Relaxed structures from a DFT study of an interstitial O2 molecule in amorphous In-Ga-Zn oxide (In:Ga:Zn = 2:1:1)

They can include metastable forms and reference structures, such as a clean host or a free molecule. Learned potentials proposed many of the starting structures, and made any amorphous part.

A periodic cell (Ga18In36O101Zn18, charge -2), relaxed in HSE06:
173
Lattice="13.1901 0 0 0 13.1901 0 0 0 13.1901" pbc="T T T"
O 1.997 1.386 0.06
O 6.475 4.063 0.105
O 13.038 12.897 0.051
O 11.037 1.785 0.249
In 7.095 2.084 0.181
O 4.383 6.536 0.284
O 1.306 10.314 0.372
O 2.857 4.295 0.452
O 10.099 11.409 0.521
Ga 9.367 4.895 0.579
In 5.707 11.604 0.578
In 9.838 9.459 0.716
Zn 4.737 4.514 0.836
O 11.173 4.945 0.794
O 4.723 2.297 1.006
Zn 7.12 7.337 1.026
O 4.258 10.109 1.096
Ga 1.984 2.904 1.165
O 8.699 3.233 1.241
O 0.167 3.268 1.202
O 11.839 8.795 1.152
O 1.997 7.073 1.504
Zn 12.41 1.566 1.609
In 3.851 8.137 1.642
In 0.563 11.814 1.71
Zn 9.857 1.802 1.866
O 8.267 5.821 1.88
O 8.503 8.52 1.98
O 7.111 1.114 2.089
O 7.13 11.351 2.113
O 4.489 12.856 2.067
Ga 5.275 1.28 2.407
O 5.818 7.917 2.523
In 12.036 4.535 2.688
O 9.745 0.075 2.754
In 7.464 4.029 2.761
O 5.516 4.678 2.831
Zn 6.938 9.565 2.847
O 13.105 0.325 2.879
O 2.477 2.481 2.869
Ga 7.982 12.813 2.853
O 11.2 2.676 3.021
Ga 12.051 9.072 3.013
O 12.314 10.881 2.962
O 2.022 11.371 3.044
In 1.663 6.677 3.517
In 9.119 7.013 3.453
Ga 3.587 12.155 3.501
O 3.043 8.337 3.566
O 10.793 5.862 3.741
Zn 1.325 1.332 3.937
O 0.489 4.946 3.885
O 13.169 7.926 3.874
In 11.408 12.6 3.936
O 5.191 2.044 4.027
In 3.794 3.633 3.995
In 5.336 6.513 4.004
O 10.489 8.586 4.018
O 3.433 5.647 4.248
O 8.291 3.013 4.314
O 4.67 10.857 4.268
O 7.39 9.831 4.715
O 7.515 12.986 4.658
O 2.694 0.07 4.784
Zn 10.262 2.702 4.754
O 7.408 6.649 4.78
Zn 1.307 11.65 4.847
Ga 3.683 9.379 4.89
Zn 9.33 9.726 5.103
In 11.865 6.988 5.254
O 10.304 11.326 5.257
O 0.43 2.033 5.426
In 6.758 2.017 5.373
O 10.661 0.875 5.453
O 4.791 7.943 5.554
In 6.177 11.516 5.588
O 12.884 12.225 5.652
O 2.33 10.26 5.769
O 3.136 3.088 5.915
O 11.385 3.758 5.957
In 0.32 4.017 5.951
O 5.913 3.971 6.049
In 9.127 12.886 6.201
O 5.209 0.155 6.34
In 6.907 8.469 6.252
Zn 12.411 0.967 6.442
O 0.19 6.064 6.443
Zn 7.326 5.332 6.463
O 10.287 6.5 6.566
In 3.161 1.05 6.682
O 12.056 8.672 6.789
In 11.883 10.781 6.804
O 7.836 1.345 7.03
O 8.826 9.136 6.976
O 5.526 10.001 6.992
Ga 4.381 3.81 7.081
O 8.681 4.166 7.137
Ga 10.418 4.766 7.117
O 7.609 11.8 7.221
O 6.502 6.855 7.505
In 4.244 7.267 7.468
Zn 0.487 7.575 7.595
Zn 10.23 7.973 7.767
O 2.341 8.25 7.815
In 2.087 10.545 7.753
O 10.387 11.901 7.854
O 0.595 3.107 8.028
O 3.932 5.303 8.028
O 2.542 12.681 8.023
In 6.338 0.111 8.06
O 1.52 1.985 8.117
O 4.571 2.241 8.062
O 12.19 0.723 8.398
O 0.121 10.77 8.381
In 8.28 2.688 8.594
In 8.77 10.563 8.612
O 11.167 4.535 8.799
Zn 0.822 0.247 8.851
In 5.326 10.098 9.056
O 9.994 1.784 9.245
Ga 10.453 13.182 9.23
Zn 7.084 7.326 9.346
O 4.636 8.17 9.289
O 10.559 9.311 9.318
In 12.073 2.699 9.359
O 9.034 7.011 9.492
O 3.123 10.41 9.544
O 0.4 7.875 9.616
O 7.264 9.389 9.63
O 5.463 12.111 9.575
O 6.711 1.423 9.665
Ga 4.998 2.232 9.85
Zn 12.519 9.661 9.752
O 8.765 12.286 9.818
O 8.055 4.205 9.894
Zn 4.233 5.332 9.955
In 2.577 8.31 10.041
In 3.329 12.428 10.163
In 9.866 5.163 10.361
Ga 10.012 8.108 10.637
O 1.309 12.878 10.64
O 3.843 1.176 10.747
O 5.114 3.806 10.679
O 5.909 6.44 10.693
O 11.073 0.147 11
O 3.116 6.484 11.001
O 11.221 6.773 11.037
Ga 13.025 6.763 11.031
In 7.275 12.916 11.113
O 13.125 2.257 11.217
O 10.752 3.42 11.272
In 6.883 4.789 11.44
Zn 7.398 9.429 11.647
O 12.245 10.054 11.666
Ga 10.23 1.68 11.767
O 0.445 5.202 11.762
Ga 4.859 7.467 11.917
O 3.543 8.913 11.871
Ga 0.748 0.796 11.963
O 8.461 1.306 12.02
O 9.22 8.857 12.054
O 8.762 5.521 12.197
O 0.795 7.776 12.244
O 6.891 11.167 12.157
In 11.453 11.87 12.346
O 3.668 11.99 12.32
In 12.359 3.76 12.587
O 5.988 0.394 12.72
O 6.369 8.224 12.723
In 3.952 0.918 12.798
In 2.132 6.08 12.87
Ga 3.052 10.363 12.907
Ga 13.15 9.15 13.034
